Relaxed point defects in Ge2Si13 (P21/m)

Each is one defect in a periodic cell, named by the atoms that it adds and removes. Nearby atoms may have rearranged, and its site needn't be the most stable one. Unless it was free, the lattice is the bulk crystal's, which may come from another functional.

One Ge vacancy (Ge15Si104, charge +2), relaxed in r2SCAN:
119
Lattice="6.6674 -7.734 0.011 6.6674 7.734 0.011 -2.1834 0 24.1957" pbc="T T T"
Ge 5.925 -5.272 0.08
Ge 5.923 -1.06 0.06
Ge 12.586 -0.535 0.09
Ge 5.923 2.992 0.061
Ge 8.327 -2.901 2.225
Ge 8.32 0.967 2.222
Ge 8.327 4.835 2.226
Si 5.059 -4.863 2.324
Si 5.086 -0.973 2.317
Si 11.725 -0.94 2.337
Si 5.086 2.904 2.317
Ge 1.631 0.969 2.521
Si 2.85 -1.005 2.99
Si 9.476 -0.957 2.983
Si 2.851 2.94 2.992
Si 9.476 2.891 2.982
Si 6.119 -2.921 3.168
Si 6.117 0.965 3.176
Si 6.119 4.852 3.168
Si 6.045 -6.768 3.258
Si 2.798 -0.956 5.404
Si 9.463 -0.97 5.372
Si 2.799 2.891 5.405
Si 9.463 2.903 5.371
Si 6.122 -2.909 5.496
Si 6.129 0.967 5.5
Si 6.122 4.842 5.497
Si 6.135 -6.767 5.583
Si 7.262 -4.822 6.249
Si 3.888 -2.911 6.206
Si 0.594 -0.978 6.239
Si 7.255 -0.971 6.224
Si 3.897 0.967 6.219
Si 10.536 0.967 6.221
Si 7.256 2.904 6.224
Si 3.888 4.845 6.207
Si 7.255 -4.83 8.602
Si 3.889 -2.897 8.573
Si 0.588 -0.969 8.592
Si 7.25 -0.97 8.581
Si 3.895 0.967 8.583
Si 10.556 0.967 8.584
Si 7.249 2.905 8.581
Si 3.89 4.832 8.574
Si 5.017 -4.835 9.342
Si 5.019 -0.969 9.345
Si 5.018 2.903 9.345
Si 5.017 6.77 9.342
Si 1.68 -2.903 9.373
Si 8.347 -2.896 9.384
Si 1.682 0.968 9.372
Si 8.337 0.967 9.374
Si 5.021 -4.835 11.708
Si 1.681 -2.901 11.725
Si 8.348 -2.9 11.736
Si 5.022 -0.969 11.71
Si 1.686 0.967 11.728
Si 8.344 0.967 11.729
Si 5.022 2.902 11.71
Si 5.02 6.769 11.708
Si 6.129 -6.768 12.512
Si 6.124 -2.903 12.508
Si 2.801 -0.969 12.487
Si 9.464 -0.965 12.492
Si 6.12 0.966 12.508
Si 2.801 2.903 12.487
Si 9.464 2.899 12.492
Si 6.124 4.836 12.508
Si 2.803 -0.968 14.842
Si 9.465 -0.967 14.843
Si 2.803 2.901 14.842
Si 9.466 2.9 14.843
Si 6.135 -6.768 14.883
Si 6.129 -2.903 14.872
Si 6.132 0.966 14.874
Si 6.13 4.835 14.872
Si 3.897 -2.907 15.627
Si 0.592 -0.973 15.64
Si 7.253 -0.971 15.638
Si 3.895 0.966 15.632
Si 10.562 0.966 15.627
Si 7.253 2.903 15.638
Si 3.897 4.84 15.627
Si 7.259 -4.829 15.65
Si 7.27 -4.822 18.022
Si 3.88 -2.898 17.985
Si 0.602 -0.98 18.011
Si 7.254 -0.971 17.994
Si 3.906 0.967 17.99
Si 10.543 0.966 17.98
Si 7.254 2.904 17.994
Si 3.879 4.831 17.985
Si 5.021 -4.844 18.676
Si 5.022 -0.976 18.719
Si 5.022 2.909 18.719
Si 5.021 6.777 18.677
Si 1.681 0.966 18.812
Si 8.33 0.966 18.807
Si 1.682 -2.924 18.856
Si 8.349 -2.877 18.866
Si 5.019 -4.798 21.025
Si 5.037 -0.976 21.045
Si 5.037 2.909 21.045
Si 5.018 6.729 21.027
Si 1.731 0.966 21.232
Si 8.3 0.966 21.172
Si 1.667 -2.919 21.253
Si 8.333 -2.884 21.263
Si -0.548 0.966 21.531
Si 6.091 -2.9 21.918
Si 6.072 0.967 21.891
Si 6.091 4.833 21.919
Ge 2.824 -4.897 21.991
Ge 2.832 -0.998 21.996
Ge 9.489 -0.906 22.001
Ge 2.832 2.93 21.996
Ge 5.222 -3.116 24.162
Ge 5.245 0.966 24.152
Ge 5.22 5.048 24.163

One Ge vacancy (Ge15Si104, charge -2), loosely relaxed in r2SCAN:
119
Lattice="6.6674 -7.734 0.011 6.6674 7.734 0.011 -2.1834 0 24.1957" pbc="T T T"
Ge 6.069 -4.97 0.087
Ge 5.82 -0.967 0.089
Ge 1.159 0.967 0.101
Ge 5.821 2.903 0.089
Ge 6.067 6.905 0.085
Ge 8.304 0.967 2.249
Ge 8.339 -2.838 2.269
Si 4.814 -0.895 2.324
Si 4.815 2.83 2.324
Ge 8.339 4.772 2.27
Si 5.314 -4.954 2.385
Si 11.982 -0.842 2.395
Si 9.617 -0.912 2.969
Si 2.402 -0.756 2.974
Si 2.402 2.69 2.974
Si 9.618 2.846 2.97
Si 6.913 -6.763 3.132
Si 6.025 -2.809 3.144
Si 6.025 4.746 3.143
Si 6.019 0.967 3.159
Si 2.779 -0.981 5.343
Si 9.509 -0.952 5.35
Si 2.781 2.915 5.344
Si 6.269 -6.766 5.429
Si 9.51 2.887 5.351
Si 6.133 -2.887 5.478
Si 6.102 0.967 5.487
Si 6.132 4.821 5.478
Si 10.655 0.967 6.135
Si 3.898 -2.896 6.188
Si 0.608 -0.987 6.248
Si 7.283 -0.952 6.195
Si 3.856 0.966 6.188
Si 7.284 2.887 6.194
Si 3.897 4.831 6.187
Si 7.277 -4.812 6.259
Si 3.891 0.969 8.548
Si 10.608 0.968 8.519
Si 7.256 -4.816 8.597
Si 3.902 -2.898 8.551
Si 0.588 -0.982 8.586
Si 7.267 -0.961 8.553
Si 7.268 2.897 8.553
Si 3.9 4.833 8.551
Si 5.024 -4.83 9.339
Si 5.029 -0.96 9.324
Si 8.383 0.968 9.338
Si 5.03 2.897 9.324
Si 5.023 6.765 9.339
Si 1.694 -2.91 9.367
Si 8.36 -2.888 9.379
Si 1.68 0.967 9.36
Si 5.021 -4.834 11.702
Si 1.683 -2.906 11.716
Si 8.35 -2.892 11.728
Si 5.026 -0.965 11.689
Si 1.678 0.968 11.709
Si 8.361 0.968 11.701
Si 5.025 2.902 11.689
Si 5.022 6.769 11.702
Si 6.125 -6.766 12.515
Si 6.124 -2.898 12.509
Si 2.801 -0.965 12.477
Si 9.469 -0.962 12.5
Si 6.133 0.968 12.493
Si 2.8 2.901 12.477
Si 9.469 2.898 12.5
Si 6.125 4.833 12.509
Si 2.792 -0.968 14.828
Si 2.791 2.904 14.828
Si 6.122 -6.767 14.882
Si 6.121 -2.897 14.874
Si 9.458 -0.963 14.851
Si 6.127 0.968 14.862
Si 9.458 2.899 14.851
Si 6.121 4.832 14.873
Si 3.885 -2.898 15.638
Si 0.581 -0.971 15.645
Si 3.89 0.968 15.622
Si 3.885 4.834 15.638
Si 7.248 -4.828 15.655
Si 7.247 -0.963 15.659
Si 10.553 0.968 15.66
Si 7.246 2.899 15.659
Si 7.248 -4.822 18.017
Si 3.867 -2.898 17.992
Si 0.581 -0.975 18.007
Si 7.246 -0.963 18.023
Si 3.875 0.968 17.974
Si 10.536 0.968 18.015
Si 7.246 2.899 18.023
Si 3.867 4.835 17.992
Si 5.006 -4.826 18.726
Si 5.002 -0.963 18.722
Si 5.002 2.9 18.723
Si 5.006 6.763 18.726
Si 1.668 0.969 18.82
Si 1.665 -2.907 18.868
Si 8.333 -2.89 18.88
Si 8.327 0.968 18.879
Si 5.024 -4.828 21.048
Si 5.005 -0.963 21.049
Si 5.005 2.899 21.049
Si 5.024 6.766 21.048
Si 1.618 0.969 21.191
Si 1.645 -2.922 21.265
Si 8.312 -2.875 21.276
Si 8.313 0.969 21.272
Si 6.056 -2.884 21.918
Si -0.611 0.969 21.881
Si 6.05 0.968 21.916
Si 6.056 4.821 21.918
Ge 2.837 -4.847 22.045
Ge 2.788 -0.954 21.981
Ge 2.788 2.891 21.982
Ge 9.504 -0.949 22.054
Ge 5.202 -2.887 24.191
Ge 5.17 0.968 24.177
Ge 5.204 4.823 24.192

One Ge vacancy (Ge15Si104, charge -4), relaxed in r2SCAN:
119
Lattice="6.6674 -7.734 0.011 6.6674 7.734 0.011 -2.1834 0 24.1957" pbc="T T T"
Ge 6.669 -5.806 0.01
Ge 5.964 -1.104 0.053
Ge 12.611 -0.679 0.078
Ge 5.921 2.936 0.07
Ge 1.62 1.03 2.038
Si 5.146 -4.927 2.143
Ge 8.366 -2.908 2.213
Ge 8.352 0.97 2.23
Ge 8.36 4.837 2.226
Si 5.076 -1.015 2.308
Si 11.748 -0.967 2.34
Si 5.064 2.884 2.339
Si 2.805 -0.894 2.922
Si 9.589 2.893 2.937
Si 9.51 -0.976 3.001
Si 2.811 2.866 3.004
Si 6.121 -2.986 3.111
Si 6.153 -6.777 3.193
Si 6.129 0.936 3.153
Si 6.134 4.822 3.164
Si 2.818 -0.966 5.318
Si 9.486 2.886 5.329
Si 6.142 -2.929 5.447
Si 9.481 -0.968 5.377
Si 2.822 2.899 5.373
Si 6.144 -6.786 5.501
Si 6.141 0.948 5.483
Si 6.146 4.823 5.491
Si 7.276 -4.846 6.227
Si 3.903 -2.91 6.168
Si 0.619 -0.979 6.213
Si 7.268 -0.993 6.215
Si 3.901 0.957 6.198
Si 10.568 0.965 6.213
Si 7.285 2.883 6.212
Si 3.904 4.831 6.207
Si 3.899 -2.906 8.539
Si 7.257 -4.835 8.575
Si 0.598 -0.978 8.563
Si 7.256 -0.972 8.568
Si 3.904 0.96 8.559
Si 10.566 0.967 8.575
Si 7.263 2.892 8.569
Si 3.905 4.835 8.563
Si 5.02 -4.834 9.343
Si 5.024 -0.975 9.34
Si 5.03 2.896 9.339
Si 5.029 6.766 9.342
Si 1.692 -2.91 9.366
Si 8.355 -2.902 9.378
Si 1.688 0.962 9.363
Si 8.355 0.959 9.383
Si 5.024 -4.833 11.704
Si 1.686 -2.904 11.718
Si 8.347 -2.899 11.727
Si 5.021 -0.971 11.702
Si 1.68 0.967 11.712
Si 8.349 0.965 11.733
Si 5.025 2.9 11.701
Si 5.026 6.769 11.7
Si 6.126 -6.77 12.514
Si 6.124 -2.904 12.519
Si 2.796 -0.964 12.489
Si 9.47 -0.969 12.502
Si 6.124 0.966 12.518
Si 2.8 2.901 12.485
Si 9.47 2.898 12.506
Si 6.129 4.836 12.517
Si 2.789 -0.959 14.841
Si 2.795 2.906 14.835
Si 6.129 -6.769 14.876
Si 6.121 -2.902 14.877
Si 9.462 -0.967 14.851
Si 6.119 0.97 14.88
Si 9.462 2.904 14.855
Si 6.125 4.84 14.879
Si 3.884 -2.89 15.644
Si 3.885 0.973 15.65
Si 7.251 -4.836 15.654
Si 0.583 -0.963 15.67
Si 7.244 -0.97 15.655
Si 10.559 0.967 15.655
Si 7.246 2.905 15.659
Si 3.893 4.837 15.65
Si 7.248 -4.835 18.016
Si 3.862 -2.89 17.994
Si 0.577 -0.96 18.041
Si 7.244 -0.967 18.011
Si 3.863 0.981 18.007
Si 10.538 0.977 18.002
Si 7.247 2.908 18.021
Si 3.882 4.856 18.003
Si 5.004 -4.817 18.716
Si 5.003 -0.958 18.727
Si 5.008 2.915 18.737
Si 8.325 0.964 18.845
Si 5.005 6.793 18.772
Si 1.663 -2.904 18.89
Si 8.335 -2.902 18.852
Si 1.662 0.978 18.891
Si 4.993 -4.825 21.024
Si 5.014 -0.958 21.054
Si 5.019 2.929 21.067
Si 5.027 6.849 21.108
Si 8.304 -2.894 21.227
Si 8.336 0.997 21.215
Si 1.677 -2.976 21.286
Si 1.559 0.972 21.283
Si 6.066 -2.902 21.89
Si 6.084 0.98 21.879
Si 6.073 4.879 21.912
Ge 2.788 -0.973 21.994
Ge 9.449 -0.963 22.015
Ge 2.795 2.894 21.989
Si -0.668 1.059 22.062
Ge 2.86 -4.901 22.171
Ge 5.226 0.928 24.149
Ge 5.202 -3.193 24.152
Ge 5.184 4.969 24.167

One Ge vacancy (Ge15Si104, charge +1, atomic moments summing to 0.4 μB), loosely relaxed in r2SCAN:
119
Lattice="6.6674 -7.734 0.011 6.6674 7.734 0.011 -2.1834 0 24.1957" pbc="T T T"
Ge 5.918 -1.068 0.047
Ge 5.918 3.001 0.047
Ge 5.974 -5.306 0.09
Ge 12.63 -0.507 0.097
Ge 8.327 -2.903 2.22
Ge 8.316 0.967 2.213
Ge 8.327 4.837 2.219
Si 5.061 -4.868 2.318
Si 5.081 -0.974 2.304
Si 11.727 -0.934 2.331
Si 5.081 2.906 2.304
Ge 1.581 0.969 2.422
Si 2.835 -0.985 2.964
Si 9.477 -0.957 2.974
Si 2.836 2.92 2.967
Si 9.477 2.891 2.973
Si 6.115 -2.921 3.162
Si 6.112 0.966 3.167
Si 6.115 4.852 3.161
Si 6.034 -6.768 3.271
Si 2.796 -0.953 5.38
Si 9.465 -0.97 5.365
Si 2.797 2.887 5.381
Si 9.465 2.902 5.364
Si 6.124 -2.911 5.491
Si 6.128 0.966 5.491
Si 6.124 4.843 5.491
Si 6.131 -6.768 5.587
Si 7.265 -4.824 6.248
Si 3.886 -2.907 6.196
Si 0.597 -0.977 6.237
Si 7.257 -0.971 6.22
Si 3.894 0.967 6.211
Si 10.533 0.966 6.225
Si 7.257 2.903 6.219
Si 3.887 4.84 6.198
Si 7.257 -4.829 8.599
Si 3.89 -2.897 8.566
Si 0.59 -0.972 8.589
Si 7.25 -0.971 8.577
Si 3.893 0.967 8.576
Si 10.55 0.967 8.586
Si 7.25 2.905 8.577
Si 3.89 4.831 8.566
Si 5.017 -4.835 9.34
Si 5.019 -0.968 9.342
Si 5.019 2.902 9.342
Si 5.017 6.769 9.341
Si 1.683 -2.905 9.374
Si 8.35 -2.896 9.386
Si 1.682 0.967 9.372
Si 8.335 0.967 9.377
Si 5.02 -4.835 11.707
Si 1.68 -2.903 11.725
Si 8.348 -2.899 11.736
Si 5.022 -0.969 11.708
Si 1.684 0.966 11.724
Si 8.342 0.967 11.73
Si 5.022 2.902 11.708
Si 5.02 6.768 11.707
Si 6.129 -6.768 12.514
Si 6.123 -2.903 12.512
Si 2.8 -0.969 12.486
Si 9.465 -0.965 12.496
Si 6.122 0.966 12.51
Si 2.8 2.901 12.486
Si 9.465 2.898 12.496
Si 6.124 4.836 12.511
Si 2.801 -0.966 14.839
Si 9.465 -0.967 14.846
Si 2.801 2.899 14.839
Si 9.465 2.899 14.846
Si 6.134 -6.768 14.883
Si 6.125 -2.904 14.875
Si 6.131 0.966 14.873
Si 6.125 4.836 14.875
Si 3.892 -2.903 15.633
Si 0.593 -0.974 15.646
Si 7.252 -0.971 15.643
Si 3.899 0.966 15.631
Si 10.562 0.966 15.636
Si 7.253 2.903 15.643
Si 3.891 4.836 15.633
Si 7.26 -4.829 15.657
Si 7.269 -4.829 18.024
Si 3.882 -2.906 17.989
Si 0.601 -0.972 18.014
Si 7.255 -0.972 18.003
Si 3.897 0.967 17.987
Si 10.553 0.967 17.985
Si 7.255 2.905 18.003
Si 3.881 4.84 17.988
Si 5.023 -4.841 18.702
Si 5.019 -0.976 18.714
Si 5.019 2.91 18.715
Si 5.023 6.774 18.703
Si 1.69 0.967 18.832
Si 8.339 0.967 18.816
Si 1.683 -2.92 18.862
Si 8.349 -2.882 18.873
Si 5.045 -4.84 21.029
Si 5.036 -0.977 21.042
Si 5.036 2.912 21.042
Si 5.044 6.776 21.03
Si 1.681 0.967 21.22
Si 8.31 0.968 21.19
Si 1.67 -2.923 21.267
Si 8.336 -2.878 21.275
Si -0.563 0.968 21.826
Si 6.083 -2.913 21.903
Si 6.074 0.968 21.884
Si 6.083 4.849 21.903
Ge 2.851 -4.894 21.99
Ge 2.824 -0.978 21.981
Ge 9.514 -0.907 21.998
Ge 2.824 2.913 21.981
Ge 5.237 0.967 24.143
Ge 5.231 -3.117 24.153
Ge 5.23 5.05 24.152

One Ge vacancy (Ge15Si104, charge -1, atomic moments summing to 0.5 μB), loosely relaxed in r2SCAN:
119
Lattice="6.6674 -7.734 0.011 6.6674 7.734 0.011 -2.1834 0 24.1957" pbc="T T T"
Ge 5.959 -4.823 0.1
Ge 5.824 -0.958 0.09
Ge 5.821 2.886 0.09
Ge 5.959 6.754 0.099
Ge 8.331 -2.826 2.288
Si 4.825 -0.892 2.326
Ge 8.304 0.968 2.254
Si 4.822 2.827 2.327
Ge 8.33 4.762 2.286
Si 5.298 -4.94 2.413
Si 11.966 -0.855 2.422
Si 9.605 -0.908 2.99
Si 2.424 -0.787 2.991
Si 2.42 2.722 2.997
Si 9.605 2.845 2.99
Si 6.936 -6.761 3.073
Si 6.023 -2.801 3.163
Si 6.023 0.968 3.17
Si 6.022 4.739 3.162
Si 6.289 -6.763 5.403
Si 2.784 -0.976 5.36
Si 9.51 -0.947 5.366
Si 2.785 2.915 5.364
Si 9.51 2.885 5.365
Si 6.136 -2.879 5.492
Si 6.111 0.969 5.496
Si 6.135 4.817 5.492
Si 10.671 0.969 6.13
Si 3.899 -2.897 6.194
Si 0.61 -0.985 6.244
Si 7.288 -0.948 6.21
Si 3.866 0.969 6.196
Si 7.287 2.887 6.21
Si 3.9 4.836 6.196
Si 7.277 -4.809 6.257
Si 10.62 0.969 8.517
Si 7.258 -4.82 8.599
Si 3.903 -2.894 8.556
Si 0.591 -0.975 8.586
Si 7.272 -0.958 8.564
Si 3.896 0.969 8.556
Si 7.271 2.896 8.564
Si 3.903 4.833 8.557
Si 5.027 -4.827 9.34
Si 5.033 -0.96 9.33
Si 8.393 0.969 9.338
Si 5.032 2.898 9.329
Si 5.028 6.766 9.34
Si 1.695 -2.906 9.365
Si 8.362 -2.89 9.377
Si 1.686 0.969 9.364
Si 5.025 -4.832 11.703
Si 1.686 -2.903 11.715
Si 8.353 -2.893 11.727
Si 5.029 -0.963 11.694
Si 1.682 0.969 11.714
Si 8.368 0.969 11.701
Si 5.028 2.9 11.693
Si 5.025 6.769 11.703
Si 6.127 -6.766 12.513
Si 6.129 -2.897 12.507
Si 2.804 -0.966 12.478
Si 9.472 -0.962 12.498
Si 6.14 0.968 12.493
Si 2.804 2.903 12.478
Si 9.472 2.9 12.498
Si 6.129 4.833 12.506
Si 2.797 -0.968 14.83
Si 9.463 -0.963 14.849
Si 2.797 2.903 14.83
Si 9.463 2.899 14.849
Si 6.126 -6.767 14.878
Si 6.125 -2.897 14.872
Si 6.132 0.967 14.862
Si 6.124 4.831 14.872
Si 7.252 -4.829 15.649
Si 3.89 -2.9 15.636
Si 0.584 -0.971 15.638
Si 3.895 0.967 15.622
Si 3.889 4.835 15.636
Si 7.252 -0.964 15.654
Si 10.558 0.967 15.656
Si 7.252 2.898 15.655
Si 7.252 -4.825 18.01
Si 3.872 -2.901 17.991
Si 0.585 -0.974 18
Si 7.25 -0.962 18.019
Si 3.882 0.967 17.975
Si 10.542 0.967 18.012
Si 7.25 2.897 18.019
Si 3.871 4.835 17.99
Si 5.013 -4.83 18.723
Si 5.008 -0.966 18.718
Si 5.008 2.9 18.718
Si 5.012 6.764 18.723
Si 1.672 0.967 18.815
Si 1.667 -2.907 18.857
Si 8.334 -2.892 18.867
Si 8.335 0.967 18.878
Si 5.033 -4.82 21.049
Si 5.015 -0.962 21.043
Si 5.014 2.896 21.043
Si 5.034 6.755 21.049
Si 1.646 -2.913 21.249
Si 1.655 0.967 21.192
Si 8.314 -2.887 21.259
Si 8.31 0.967 21.275
Si -0.581 0.968 21.845
Si 6.066 -2.879 21.919
Si 6.052 0.967 21.921
Si 6.065 4.813 21.919
Ge 2.835 -4.841 22.017
Ge 2.804 -0.963 21.981
Ge 9.502 -0.959 22.027
Ge 2.803 2.897 21.981
Ge 5.278 -6.769 24.144
Ge 5.231 -2.849 24.196
Ge 5.178 0.965 24.182
Ge 5.227 4.779 24.194

One Ge vacancy (Ge15Si104, charge -3, atomic moments summing to 0.4 μB), relaxed in r2SCAN:
119
Lattice="6.6674 -7.734 0.011 6.6674 7.734 0.011 -2.1834 0 24.1957" pbc="T T T"
Ge 6.669 -5.804 0.01
Ge 5.958 -1.128 0.05
Ge 12.577 -0.669 0.091
Ge 5.922 2.945 0.069
Ge 1.618 1.032 2.042
Si 5.157 -4.954 2.151
Ge 8.374 -2.919 2.21
Ge 8.353 0.965 2.226
Ge 8.364 4.839 2.223
Si 5.079 -1.021 2.306
Si 5.071 2.879 2.338
Si 11.748 -0.97 2.351
Si 2.809 -0.895 2.917
Si 9.588 2.888 2.924
Si 9.508 -0.979 2.995
Si 2.82 2.862 3.006
Si 6.128 -2.993 3.101
Si 6.162 -6.788 3.212
Si 6.133 0.929 3.151
Si 6.14 4.817 3.164
Si 2.82 -0.963 5.316
Si 9.492 2.89 5.323
Si 6.142 -2.935 5.442
Si 9.483 -0.973 5.375
Si 2.826 2.897 5.377
Si 6.149 -6.788 5.517
Si 6.143 0.947 5.482
Si 6.15 4.824 5.492
Si 7.281 -4.845 6.231
Si 3.903 -2.906 6.164
Si 0.625 -0.981 6.218
Si 7.269 -0.997 6.207
Si 3.905 0.956 6.199
Si 10.568 0.965 6.209
Si 7.289 2.883 6.205
Si 3.908 4.83 6.208
Si 3.902 -2.906 8.537
Si 7.26 -4.835 8.577
Si 0.603 -0.978 8.567
Si 7.256 -0.978 8.564
Si 3.906 0.96 8.56
Si 10.565 0.965 8.57
Si 7.266 2.892 8.564
Si 3.907 4.835 8.565
Si 5.023 -4.836 9.339
Si 5.025 -0.976 9.338
Si 5.033 2.897 9.337
Si 5.032 6.768 9.341
Si 1.695 -2.911 9.365
Si 8.358 -2.903 9.379
Si 1.691 0.964 9.365
Si 8.352 0.956 9.375
Si 5.022 -4.834 11.703
Si 1.685 -2.904 11.716
Si 8.347 -2.901 11.728
Si 5.021 -0.971 11.702
Si 1.683 0.968 11.714
Si 8.345 0.963 11.727
Si 5.026 2.9 11.701
Si 5.026 6.769 11.701
Si 6.127 -6.769 12.516
Si 6.123 -2.904 12.518
Si 2.797 -0.965 12.491
Si 9.469 -0.969 12.5
Si 6.123 0.965 12.518
Si 2.803 2.902 12.491
Si 9.466 2.897 12.503
Si 6.128 4.836 12.516
Si 2.786 -0.959 14.843
Si 2.797 2.908 14.843
Si 6.125 -6.768 14.88
Si 6.116 -2.904 14.878
Si 9.459 -0.966 14.85
Si 6.115 0.968 14.882
Si 9.458 2.901 14.853
Si 6.123 4.84 14.88
Si 3.878 -2.892 15.641
Si 7.251 -4.835 15.659
Si 0.579 -0.963 15.671
Si 7.242 -0.97 15.653
Si 3.882 0.972 15.655
Si 10.555 0.966 15.653
Si 7.243 2.904 15.658
Si 3.893 4.842 15.655
Si 7.248 -4.833 18.021
Si 3.856 -2.889 17.99
Si 0.577 -0.963 18.043
Si 7.24 -0.966 18.01
Si 3.858 0.981 18.014
Si 10.534 0.976 17.999
Si 7.244 2.908 18.019
Si 3.88 4.861 18.011
Si 5 -4.816 18.701
Si 4.998 -0.96 18.727
Si 5.005 2.916 18.737
Si 8.321 0.966 18.842
Si 5.005 6.8 18.778
Si 1.661 -2.907 18.89
Si 8.334 -2.896 18.854
Si 1.655 0.974 18.896
Si 4.985 -4.814 21.006
Si 5.008 -0.953 21.054
Si 5.015 2.935 21.067
Si 5.02 6.857 21.118
Si 8.307 -2.89 21.234
Si 8.328 1.003 21.212
Si 1.672 -2.974 21.29
Si 1.559 0.977 21.296
Si 6.067 -2.899 21.878
Si 6.077 0.985 21.88
Si 6.069 4.885 21.913
Ge 2.784 -0.975 21.996
Ge 9.441 -0.95 22.02
Ge 2.795 2.899 21.994
Si -0.678 1.086 22.055
Ge 2.863 -4.901 22.167
Ge 5.24 -3.202 24.139
Ge 5.227 0.918 24.149
Ge 5.191 4.992 24.169

One Si vacancy (Ge16Si103, charge +2), loosely relaxed in r2SCAN:
119
Lattice="6.6674 -7.734 0.011 6.6674 7.734 0.011 -2.1834 0 24.1957" pbc="T T T"
Ge 5.902 -4.833 0.05
Ge 5.909 -0.962 0.062
Ge 5.906 2.9 0.061
Ge 5.903 6.767 0.05
Ge 8.331 -2.896 2.239
Ge 1.669 0.968 2.216
Ge 8.333 0.969 2.244
Ge 8.331 4.83 2.239
Si 5.078 -4.839 2.317
Si 5.079 -0.973 2.333
Si 11.745 -0.963 2.328
Si 5.079 2.907 2.332
Si 2.836 -0.959 2.969
Si 9.502 -0.965 2.989
Si 2.837 2.894 2.97
Si 9.503 2.9 2.991
Si 6.127 -6.768 3.173
Si 6.124 -2.908 3.178
Si 6.101 0.967 3.186
Si 6.124 4.84 3.179
Si 2.809 -0.988 5.38
Si 9.499 -0.956 5.368
Si 2.81 2.926 5.381
Si 9.499 2.894 5.37
Si 6.154 -6.766 5.497
Si 6.146 -2.904 5.499
Si 6.18 0.968 5.535
Si 6.147 4.839 5.501
Si 3.913 0.969 6.119
Si 7.278 -4.833 6.23
Si 3.91 -2.912 6.201
Si 0.61 -0.963 6.22
Si 7.293 -0.98 6.221
Si 10.58 0.968 6.216
Si 7.294 2.916 6.222
Si 3.91 4.851 6.202
Si 3.895 -2.934 8.55
Si 7.347 -4.839 8.573
Si 0.68 -0.961 8.562
Si 7.25 -0.918 8.563
Si 10.596 0.969 8.57
Si 7.245 2.852 8.564
Si 3.895 4.866 8.55
Si 1.846 0.968 9.337
Si 5.078 -4.861 9.355
Si 8.337 -2.868 9.395
Si 5.017 -1.028 9.376
Si 8.371 0.968 9.401
Si 5.005 2.946 9.369
Si 8.335 4.8 9.396
Si 5.076 6.795 9.352
Si 5.035 -4.835 11.701
Si 1.685 -2.918 11.724
Si 8.354 -2.882 11.735
Si 4.996 -0.941 11.724
Si 1.733 0.967 11.697
Si 8.357 0.967 11.743
Si 4.994 2.873 11.72
Si 5.034 6.767 11.698
Si 6.149 -6.769 12.486
Si 6.129 -2.904 12.499
Si 2.786 -0.974 12.51
Si 9.477 -0.96 12.509
Si 6.13 0.967 12.522
Si 2.785 2.908 12.511
Si 9.477 2.894 12.509
Si 6.128 4.835 12.498
Si 6.132 -6.767 14.865
Si 6.108 -2.886 14.877
Si 2.785 -0.971 14.856
Si 9.462 -0.965 14.855
Si 6.116 0.967 14.883
Si 2.784 2.905 14.857
Si 9.462 2.899 14.856
Si 6.108 4.819 14.875
Si 7.238 -4.83 15.644
Si 3.881 -2.901 15.643
Si 0.571 -0.97 15.631
Si 7.244 -0.964 15.649
Si 3.879 0.968 15.636
Si 10.559 0.967 15.639
Si 7.244 2.897 15.649
Si 3.881 4.836 15.643
Si 7.236 -4.829 18.014
Si 3.869 -2.898 17.995
Si 0.567 -0.971 18.002
Si 7.241 -0.968 18.012
Si 3.869 0.967 17.99
Si 10.54 0.967 17.996
Si 7.241 2.902 18.011
Si 3.869 4.831 17.995
Si 5 -4.833 18.711
Si 5.002 -0.965 18.715
Si 5.002 2.899 18.715
Si 4.999 6.767 18.711
Si 1.661 -2.901 18.832
Si 8.328 -2.899 18.844
Si 1.66 0.966 18.824
Si 8.328 0.967 18.838
Si 5.019 -4.832 21.036
Si 5.02 -0.962 21.045
Si 5.019 2.899 21.045
Si 5.019 6.768 21.037
Si 1.644 -2.895 21.223
Si 8.31 -2.902 21.234
Si 1.642 0.967 21.223
Si 8.315 0.968 21.228
Si 6.07 -2.9 21.887
Si -0.598 0.968 21.869
Si 6.077 0.968 21.89
Si 6.071 4.836 21.885
Ge 2.808 -4.831 21.97
Ge 2.809 -0.966 21.98
Ge 9.475 -0.967 21.982
Ge 2.807 2.902 21.978
Ge 5.235 -6.767 24.147
Ge 5.237 -2.906 24.155
Ge 5.239 0.97 24.162
Ge 5.239 4.84 24.153
